Relaxed crystal structures

Mg2Ga2Te2S3 (P-3m1), relaxed in HSE06:
{"group": "P-3m1", "cell": {"a": 3.959, "c": 16.701}, "sites": [["Mg", "2d", "1/3", "2/3", 0.0882], ["Ga", "2d", "1/3", "2/3", 0.706], ["Te", "2d", "1/3", "2/3", 0.3714], ["S", "1a", 0, 0, 0], ["S", "2d", "1/3", "2/3", 0.8375]]}

Rb2Mg2S3 (C2/m), relaxed in HSE06:
{"group": "C2/m", "cell": {"a": 13.79, "b": 4.139, "c": 8.179, "beta": 123.19}, "sites": [["Rb", "4i", 0.4347, 0, 0.6519], ["Mg", "4i", 0.191, 0, 0.0685], ["S", "2a", 0, 0, 0], ["S", "4i", 0.1954, 0, 0.7664]]}
